Relaxed surfaces of Sc2GeO5 (C2/c)

Miller indices refer to the conventional cell with roughly a = 14.2 Å, b = 6.5 Å, c = 9.9 Å, beta = 122.0°. A slab's termination, or an adsorbate's site, needn't be the most stable one. Unless it was free, the lattice is the bulk crystal's, which may come from another functional.

A (10-1) slab (12 Ge, 60 O and 24 Sc atoms), relaxed in r2SCAN+rVV10:
96
Lattice="6.5091 0 0 0 12.3877 0 0 0 29.4907" pbc="T T F"
O 5.055 2.098 7.576
O 5.792 4.978 7.649
O 4.708 8.292 7.576
O 3.972 11.172 7.649
Sc 5.209 0.223 8.156
Sc 4.555 6.417 8.156
Ge 5.684 3.448 8.463
Ge 4.079 9.642 8.463
O 2.693 5.806 8.578
O 0.562 12 8.578
O 0.66 2.959 9.275
O 2.594 9.152 9.275
Sc 2.489 3.951 9.478
Sc 0.765 10.145 9.478
O 4.566 3.875 9.806
O 5.198 10.069 9.806
O 2.721 1.82 9.979
O 0.534 8.013 9.979
O 5.33 0.81 10.162
Sc 0.882 0.893 10.172
O 4.434 7.004 10.162
Sc 2.372 7.087 10.172
Ge 3.949 1.339 11.103
O 2.501 5.023 11.104
Ge 5.815 7.533 11.103
O 0.753 11.217 11.104
Sc 4.872 4.517 11.776
O 6.305 6.035 11.846
Sc 4.892 10.711 11.776
O 3.459 12.229 11.846
O 1.059 1.158 12.306
O 4.322 2.539 12.294
O 2.195 7.352 12.306
O 5.441 8.732 12.294
O 0.207 3.855 12.77
O 3.048 10.049 12.77
Sc 1.63 5.389 12.854
Sc 1.624 11.582 12.854
Ge 0.658 2.346 13.511
O 3.859 4.827 13.472
Ge 2.597 8.54 13.511
O 5.904 11.021 13.472
Sc 4.032 2.739 14.359
Sc 5.732 8.933 14.359
O 5.934 1.859 14.627
O 1.976 2.778 14.585
O 3.83 8.053 14.627
O 1.278 8.972 14.585
O 3.83 0.661 14.863
O 1.976 5.935 14.906
O 5.934 6.855 14.863
O 1.278 12.129 14.906
Sc 4.032 5.974 15.132
Sc 5.732 12.168 15.132
Ge 2.597 0.174 15.98
O 3.859 3.887 16.019
Ge 0.658 6.368 15.98
O 5.904 10.08 16.019
Sc 1.63 3.325 16.637
Sc 1.624 9.519 16.637
O 0.207 4.858 16.721
O 3.048 11.052 16.721
O 2.195 1.362 17.185
O 4.322 6.175 17.196
O 1.059 7.556 17.185
O 5.441 12.369 17.196
O 6.305 2.679 17.644
O 3.459 8.872 17.644
Sc 4.872 4.197 17.715
Sc 4.892 10.391 17.715
Ge 5.815 1.18 18.388
O 2.501 3.691 18.387
Ge 3.949 7.374 18.388
O 0.753 9.885 18.387
Sc 2.372 1.626 19.319
O 4.434 1.71 19.328
Sc 0.882 7.82 19.319
O 5.33 7.903 19.328
O 0.534 0.7 19.512
O 2.721 6.894 19.512
O 4.566 4.838 19.685
O 5.198 11.032 19.685
Sc 2.489 4.763 20.013
Sc 0.765 10.956 20.013
O 0.66 5.755 20.215
O 2.594 11.949 20.215
O 2.693 2.907 20.913
O 0.562 9.101 20.913
Ge 5.684 5.266 21.027
Ge 4.079 11.459 21.027
Sc 4.555 2.297 21.335
Sc 5.209 8.491 21.335
O 5.792 3.736 21.841
O 3.972 9.93 21.841
O 4.708 0.421 21.914
O 5.055 6.615 21.914

A (001) slab (8 Ge, 40 O and 16 Sc atoms), relaxed in r2SCAN+rVV10:
64
Lattice="6.5091 0 0 -3.2545 6.9761 0 0 0 34.368" pbc="T T F"
O 5.667 1.158 8.272
Ge 0.548 0.875 9.294
O 1.958 1.962 9.325
O -2.085 6.248 9.529
Sc 4.231 1.655 9.6
O 3.824 3.433 10.275
Sc 1.788 3.506 10.74
O -0.35 1.433 10.751
Sc -1.957 5.087 11.093
O 3.795 0.446 11.212
O -0.129 4.107 11.698
O 2.52 5.145 11.747
Sc 5.688 0.166 12.26
Ge 2.647 0.894 12.441
O -2.002 6.83 12.417
O 2.16 2.566 12.467
Ge -0.562 3.461 13.293
O 5.504 1.795 13.51
O -1.956 4.454 13.68
Sc 2.491 4.263 13.773
O 3.298 0.357 13.949
O 2.659 6.193 14.275
O 0.586 3.888 14.531
Sc -1.616 6.312 14.841
Sc 4.998 0.681 15.271
O 2.753 3.098 15.503
O 0.745 0.768 15.937
O 0.188 6.565 16.153
O 5.322 2.499 16.376
Sc 0.865 2.721 16.38
O -2.131 5.229 16.611
Ge 3.953 3.554 16.669
Ge 0.699 5.987 17.699
O 1.123 4.311 17.757
O 5.322 0.065 17.992
Sc -2.389 6.819 17.988
O 3.443 2.975 18.215
O 0.745 1.797 18.432
O -0.502 6.442 18.866
Sc 4.998 1.883 19.097
Sc 1.638 3.228 19.527
O 3.84 5.653 19.837
O -0.595 3.347 20.093
O 3.298 2.207 20.42
Sc -0.764 5.278 20.595
O 1.299 5.087 20.688
O 5.504 0.769 20.858
Ge 2.693 6.079 21.075
Ge 2.647 1.671 21.927
O -1.094 6.974 21.901
O 1.252 2.711 21.951
Sc -0.821 2.399 22.108
O -0.734 4.395 22.621
O 3.126 5.433 22.67
O 3.795 2.119 23.156
Sc 1.297 4.453 23.275
O -0.35 1.131 23.618
Sc -1.466 6.035 23.628
O 0.569 6.108 24.093
Sc 4.231 0.909 24.768
O 1.17 3.293 24.839
O 1.958 0.602 25.043
Ge 0.548 1.689 25.074
O 5.667 1.407 26.096
